Relaxed structures: Pm-3m BaZrO3(110) on F-43m CdS(110)

1 cell of BaZrO3(110) on 1 of CdS(110), with [001] along [1-10]; the film is strained by −1.2% and −1.2% in the plane and +0.9% along its normal. The learned potential PET-MAD placed the film on the substrate, for up to three pairs of terminations. DFT then relaxed up to 6 Å on each side of the interface, with the rest of the substrate held and the rest of the film rigid, and the same atoms of each slab alone.

The strained slab of Pm-3m BaZrO3(110) alone (7 Ba, 21 O and 7 Zr atoms), relaxed in r2SCAN+rVV10:
35
Lattice="4.1451 0 0 0 5.862 0 0 0 33.6" pbc="T T F"
O 1.943 4.358 6.775
O 4.016 0.493 7.672
Zr 1.943 0.094 7.839
Ba 4.016 3.182 7.775
O 1.943 1.88 9.212
O 1.943 4.875 9.49
Zr 1.943 3.203 10.802
O 4.015 3.252 10.809
Ba 4.016 0.302 10.853
O 1.943 1.769 12.313
O 1.943 4.7 12.313
Zr 1.943 0.304 13.809
O 4.015 0.304 13.809
Ba 4.015 3.235 13.809
O 1.943 1.769 15.305
O 1.943 4.7 15.305
Ba 4.015 0.304 16.801
Zr 1.943 3.235 16.801
O 4.015 3.235 16.801
O 1.943 1.769 18.297
O 1.943 4.7 18.297
Zr 1.943 0.304 19.793
O 4.015 0.304 19.793
Ba 4.015 3.235 19.793
O 1.943 1.769 21.289
O 1.943 4.7 21.289
Ba 4.016 0.301 22.751
Zr 1.942 3.2 22.798
O 4.016 3.253 22.799
O 1.946 4.871 24.12
O 1.941 1.877 24.388
Zr 1.943 0.081 25.772
Ba 4.013 3.176 25.811
O 4.017 0.486 25.94
O 1.942 4.339 26.831
